Relaxed structures from a DFT study of Si on Co's site in Co (P63/mmc)

They can include metastable forms and reference structures, such as a clean host or a free molecule. Learned potentials proposed many of the starting structures, and made any amorphous part.

A periodic cell (Co95Si, net moment 158.7 μB), relaxed in RPBE:
96
Lattice="10.0649 0 0 -5.0325 8.7165 0 0 0 12.2159" pbc="T T T"
Si 0.004 1.455 1.014
Co 2.519 1.457 1.013
Co 5.036 1.456 1.013
Co 7.553 1.457 1.013
Co -1.257 3.632 1.013
Co 1.264 3.632 1.013
Co 3.78 3.634 1.013
Co 6.292 3.634 1.013
Co -2.514 5.811 1.013
Co 0.004 5.818 1.013
Co 2.521 5.811 1.013
Co 5.036 5.81 1.013
Co -3.774 7.991 1.013
Co -1.25 7.989 1.013
Co 1.257 7.989 1.013
Co 3.781 7.991 1.013
Co 3.78 0.726 3.045
Co 6.293 0.726 3.045
Co -1.254 5.088 3.045
Co 1.261 5.088 3.045
Co -2.511 7.264 3.045
Co 2.518 7.264 3.045
Co 1.257 0.73 3.062
Co 8.815 0.73 3.063
Co 0.004 2.901 3.062
Co 2.525 2.91 3.052
Co 5.036 2.906 3.05
Co 7.547 2.91 3.052
Co 3.777 5.086 3.05
Co 6.295 5.086 3.05
Co 0.004 7.265 3.051
Co 5.036 7.259 3.051
Co 0.004 1.454 5.092
Co 2.519 1.45 5.079
Co 5.036 1.453 5.084
Co 7.553 1.45 5.079
Co -1.251 3.634 5.079
Co 1.258 3.634 5.079
Co 3.777 3.632 5.088
Co 6.295 3.632 5.087
Co -2.512 5.813 5.083
Co 0.004 5.813 5.084
Co 2.519 5.813 5.084
Co 5.036 5.814 5.087
Co -3.768 7.994 5.079
Co -1.254 7.991 5.084
Co 1.261 7.991 5.084
Co 3.775 7.994 5.079
Co 1.263 0.727 7.12
Co 3.777 0.728 7.12
Co 6.295 0.728 7.121
Co 8.809 0.727 7.121
Co 0.004 2.908 7.121
Co 2.517 2.905 7.12
Co 5.036 2.905 7.12
Co 7.555 2.905 7.121
Co -1.254 5.085 7.121
Co 1.261 5.085 7.121
Co 3.776 5.087 7.12
Co 6.296 5.087 7.121
Co -2.513 7.265 7.121
Co 0.004 7.265 7.12
Co 2.52 7.265 7.121
Co 5.036 7.268 7.121
Co 0.004 1.454 9.149
Co 2.519 1.45 9.163
Co 5.036 1.453 9.158
Co 7.553 1.45 9.163
Co -1.251 3.634 9.163
Co 1.258 3.634 9.163
Co 3.777 3.632 9.154
Co 6.295 3.632 9.154
Co -2.512 5.813 9.158
Co 0.004 5.813 9.157
Co 2.519 5.813 9.158
Co 5.036 5.814 9.154
Co -3.768 7.994 9.163
Co -1.254 7.991 9.158
Co 1.261 7.991 9.158
Co 3.775 7.994 9.163
Co 1.257 0.73 11.179
Co 3.78 0.726 11.196
Co 6.293 0.726 11.196
Co 8.815 0.73 11.18
Co 0.004 2.901 11.18
Co 2.525 2.91 11.189
Co 5.036 2.906 11.191
Co 7.547 2.91 11.19
Co -1.254 5.088 11.196
Co 1.261 5.088 11.196
Co 3.777 5.086 11.191
Co 6.295 5.086 11.191
Co -2.511 7.264 11.196
Co 0.004 7.265 11.19
Co 2.518 7.264 11.196
Co 5.036 7.259 11.19

A periodic cell (Co95Si, net moment 154.6 μB), relaxed in RPBE:
96
Lattice="10.0649 0 0 -5.0325 8.7165 0 0 0 12.2159" pbc="T T T"
Si 0 1.453 1.018
Co 2.515 1.456 1.018
Co 5.032 1.454 1.018
Co 7.55 1.456 1.018
Co -1.26 3.629 1.018
Co 1.26 3.629 1.018
Co 3.777 3.633 1.018
Co 6.288 3.633 1.018
Co -2.517 5.811 1.018
Co 0 5.817 1.018
Co 2.517 5.811 1.018
Co 5.032 5.808 1.018
Co -3.778 7.99 1.018
Co -1.253 7.987 1.018
Co 1.253 7.987 1.018
Co 3.778 7.99 1.018
Co 1.255 0.728 3.069
Co 3.776 0.726 3.05
Co 6.289 0.726 3.05
Co 8.81 0.728 3.069
Co 0 2.902 3.069
Co 2.522 2.909 3.056
Co 5.032 2.906 3.056
Co 7.543 2.909 3.056
Co -1.258 5.087 3.05
Co 1.258 5.087 3.05
Co 3.775 5.084 3.056
Co 6.29 5.084 3.056
Co -2.515 7.263 3.05
Co 0 7.264 3.056
Co 2.515 7.263 3.05
Co 5.032 7.257 3.056
Co 2.515 1.449 5.085
Co 7.549 1.449 5.085
Co 0 1.453 5.096
Co 5.032 1.452 5.089
Co -1.255 3.633 5.085
Co 1.255 3.633 5.085
Co 3.773 3.631 5.092
Co 6.292 3.631 5.092
Co -2.515 5.811 5.089
Co 0 5.812 5.089
Co 2.515 5.811 5.089
Co 5.032 5.813 5.092
Co -3.772 7.993 5.085
Co -1.257 7.99 5.089
Co 1.257 7.99 5.089
Co 3.772 7.993 5.085
Co 1.259 0.726 7.126
Co 3.774 0.726 7.126
Co 6.291 0.726 7.126
Co 8.806 0.726 7.126
Co 0 2.907 7.126
Co 2.515 2.905 7.126
Co 5.032 2.904 7.126
Co 7.55 2.905 7.126
Co -1.258 5.084 7.126
Co 1.258 5.084 7.126
Co 3.773 5.085 7.126
Co 6.292 5.085 7.126
Co -2.517 7.264 7.126
Co 0 7.264 7.126
Co 2.517 7.264 7.126
Co 5.032 7.266 7.126
Co 2.515 1.449 9.167
Co 7.549 1.449 9.167
Co 0 1.453 9.156
Co 5.032 1.452 9.163
Co -1.255 3.633 9.167
Co 1.255 3.633 9.167
Co 3.773 3.631 9.16
Co 6.292 3.631 9.16
Co -2.515 5.811 9.163
Co 0 5.812 9.162
Co 2.515 5.811 9.163
Co 5.032 5.813 9.16
Co -3.772 7.993 9.167
Co -1.257 7.99 9.162
Co 1.257 7.99 9.162
Co 3.772 7.993 9.167
Co 1.255 0.728 11.183
Co 3.776 0.726 11.202
Co 6.289 0.726 11.202
Co 8.81 0.728 11.183
Co 0 2.902 11.183
Co 2.522 2.909 11.196
Co 5.032 2.906 11.196
Co 7.543 2.909 11.196
Co -1.258 5.087 11.202
Co 1.258 5.087 11.202
Co 3.775 5.084 11.196
Co 6.29 5.084 11.196
Co -2.515 7.263 11.202
Co 0 7.264 11.196
Co 2.515 7.263 11.202
Co 5.032 7.257 11.196

A periodic cell (Co95Si, net moment 147.6 μB), relaxed in PBEsol:
96
Lattice="9.825 0 0 -4.9125 8.5087 0 0 0 11.9028" pbc="T T T"
Si 0 1.418 0.992
Co 2.458 1.422 0.992
Co 4.912 1.418 0.992
Co 7.367 1.422 0.992
Co -1.232 3.545 0.992
Co 1.232 3.545 0.992
Co 3.686 3.546 0.992
Co 6.139 3.546 0.992
Co -2.456 5.672 0.992
Co 0 5.677 0.992
Co 2.456 5.672 0.992
Co 4.912 5.67 0.992
Co -3.687 7.796 0.992
Co -1.224 7.797 0.992
Co 1.224 7.797 0.992
Co 3.687 7.796 0.992
Co 1.227 0.71 2.992
Co 3.686 0.709 2.973
Co 6.139 0.709 2.973
Co 8.598 0.71 2.992
Co 0 2.835 2.992
Co 2.46 2.838 2.976
Co 4.912 2.836 2.978
Co 7.365 2.838 2.976
Co -1.229 4.965 2.973
Co 1.229 4.965 2.973
Co 3.684 4.963 2.978
Co 6.141 4.963 2.978
Co -2.455 7.089 2.973
Co 0 7.091 2.977
Co 2.455 7.089 2.973
Co 4.912 7.086 2.976
Co 0 1.418 4.958
Co 2.456 1.415 4.959
Co 4.912 1.418 4.959
Co 7.369 1.415 4.959
Co -1.225 3.547 4.959
Co 1.225 3.547 4.959
Co 3.683 3.545 4.96
Co 6.142 3.545 4.96
Co -2.456 5.673 4.959
Co 0 5.673 4.958
Co 2.456 5.673 4.959
Co 4.912 5.674 4.96
Co -3.682 7.801 4.959
Co -1.228 7.799 4.958
Co 1.228 7.799 4.958
Co 3.682 7.801 4.959
Co 1.228 0.709 6.943
Co 3.684 0.708 6.943
Co 6.141 0.708 6.943
Co 8.597 0.709 6.943
Co 0 2.836 6.943
Co 2.455 2.836 6.943
Co 4.912 2.836 6.943
Co 7.37 2.836 6.943
Co -1.227 4.963 6.943
Co 1.227 4.963 6.943
Co 3.684 4.964 6.943
Co 6.141 4.964 6.943
Co -2.456 7.091 6.943
Co 0 7.091 6.943
Co 2.456 7.091 6.943
Co 4.912 7.092 6.943
Co 0 1.418 8.928
Co 2.456 1.415 8.928
Co 4.912 1.418 8.928
Co 7.369 1.415 8.928
Co -1.225 3.547 8.928
Co 1.225 3.547 8.928
Co 3.683 3.545 8.926
Co 6.142 3.545 8.926
Co -2.456 5.673 8.928
Co 0 5.673 8.928
Co 2.456 5.673 8.928
Co 4.912 5.674 8.926
Co -3.682 7.801 8.928
Co -1.228 7.799 8.928
Co 1.228 7.799 8.928
Co 3.682 7.801 8.928
Co 1.227 0.71 10.895
Co 3.686 0.709 10.914
Co 6.139 0.709 10.914
Co 8.598 0.71 10.895
Co 0 2.835 10.895
Co 2.46 2.838 10.911
Co 4.912 2.836 10.909
Co 7.365 2.838 10.911
Co -1.229 4.965 10.914
Co 1.229 4.965 10.914
Co 3.684 4.963 10.909
Co 6.141 4.963 10.909
Co -2.455 7.089 10.914
Co 0 7.091 10.91
Co 2.455 7.089 10.914
Co 4.912 7.086 10.911
